Relaxed crystal structures

AgCuIn2Te4 (I-4), relaxed in HSE06+D3:
{"group": "I-4", "cell": {"a": 6.26, "c": 12.491}, "sites": [["Ag", "2a", 0, 0, 0], ["Cu", "2c", 0, 0.5, 0.25], ["In", "2b", 0, 0, 0.5], ["In", "2d", 0, 0.5, 0.75], ["Te", "8g", 0.2334, 0.2625, 0.1304]]}

Li2InAlTe4 (I-4), relaxed in HSE06+D3:
{"group": "I-4", "cell": {"a": 6.251, "c": 12.025}, "sites": [["Li", "2a", 0, 0, 0], ["Li", "2c", 0, 0.5, 0.25], ["In", "2b", 0, 0, 0.5], ["Al", "2d", 0, 0.5, 0.75], ["Te", "8g", 0.2365, 0.2483, 0.8694]]}

Ag2InGaTe4 (I-4), relaxed in HSE06+D3:
{"group": "I-4", "cell": {"a": 6.34, "c": 12.245}, "sites": [["Ag", "2a", 0, 0, 0], ["Ag", "2c", 0, 0.5, 0.25], ["In", "2b", 0, 0, 0.5], ["Ga", "2d", 0, 0.5, 0.75], ["Te", "8g", 0.2378, 0.2583, 0.8699]]}

Na2InAlTe4 (I-4), relaxed in HSE06+D3:
{"group": "I-4", "cell": {"a": 7.23, "c": 9.992}, "sites": [["Na", "2a", 0, 0, 0], ["Na", "2c", 0, 0.5, 0.25], ["In", "2b", 0, 0, 0.5], ["Al", "2d", 0, 0.5, 0.75], ["Te", "8g", 0.2099, 0.2614, 0.6318]]}

Cu2InGaTe4 (I-4), relaxed in HSE06+D3:
{"group": "I-4", "cell": {"a": 6.049, "c": 12.064}, "sites": [["Cu", "2a", 0, 0, 0], ["Cu", "2c", 0, 0.5, 0.25], ["In", "2b", 0, 0, 0.5], ["Ga", "2d", 0, 0.5, 0.75], ["Te", "8g", 0.2312, 0.2378, 0.1299]]}

Cu2InAlTe4 (I-4), relaxed in HSE06+D3:
{"group": "I-4", "cell": {"a": 6.056, "c": 12.043}, "sites": [["Cu", "2a", 0, 0, 0], ["Cu", "2c", 0, 0.5, 0.25], ["In", "2b", 0, 0, 0.5], ["Al", "2d", 0, 0.5, 0.75], ["Te", "8g", 0.2325, 0.2372, 0.1304]]}

AgCuInGaTe4 (I-4), relaxed in HSE06+D3:
{"group": "I-4", "cell": {"a": 6.203, "c": 12.099}, "sites": [["Ag", "2a", 0, 0, 0], ["Cu", "2c", 0, 0.5, 0.25], ["In", "2d", 0, 0.5, 0.75], ["Ga", "2b", 0, 0, 0.5], ["Te", "8g", 0.2256, 0.2555, 0.3747]]}

Ag2InAlTe4 (I-4), relaxed in HSE06+D3:
{"group": "I-4", "cell": {"a": 6.351, "c": 12.195}, "sites": [["Ag", "2a", 0, 0, 0], ["Ag", "2c", 0, 0.5, 0.25], ["In", "2b", 0, 0, 0.5], ["Al", "2d", 0, 0.5, 0.75], ["Te", "8g", 0.2375, 0.2596, 0.8694]]}

LiCuIn2Te4 (I-4), relaxed in HSE06+D3:
{"group": "I-4", "cell": {"a": 6.203, "c": 12.387}, "sites": [["Li", "2a", 0, 0, 0], ["Cu", "2c", 0, 0.5, 0.25], ["In", "2b", 0, 0, 0.5], ["In", "2d", 0, 0.5, 0.75], ["Te", "8g", 0.2272, 0.2551, 0.1272]]}

LiAgIn2Te4 (I-4), relaxed in HSE06+D3:
{"group": "I-4", "cell": {"a": 6.363, "c": 12.463}, "sites": [["Li", "2a", 0, 0, 0], ["Ag", "2c", 0, 0.5, 0.25], ["In", "2b", 0, 0, 0.5], ["In", "2d", 0, 0.5, 0.75], ["Te", "8g", 0.2417, 0.2434, 0.1218]]}
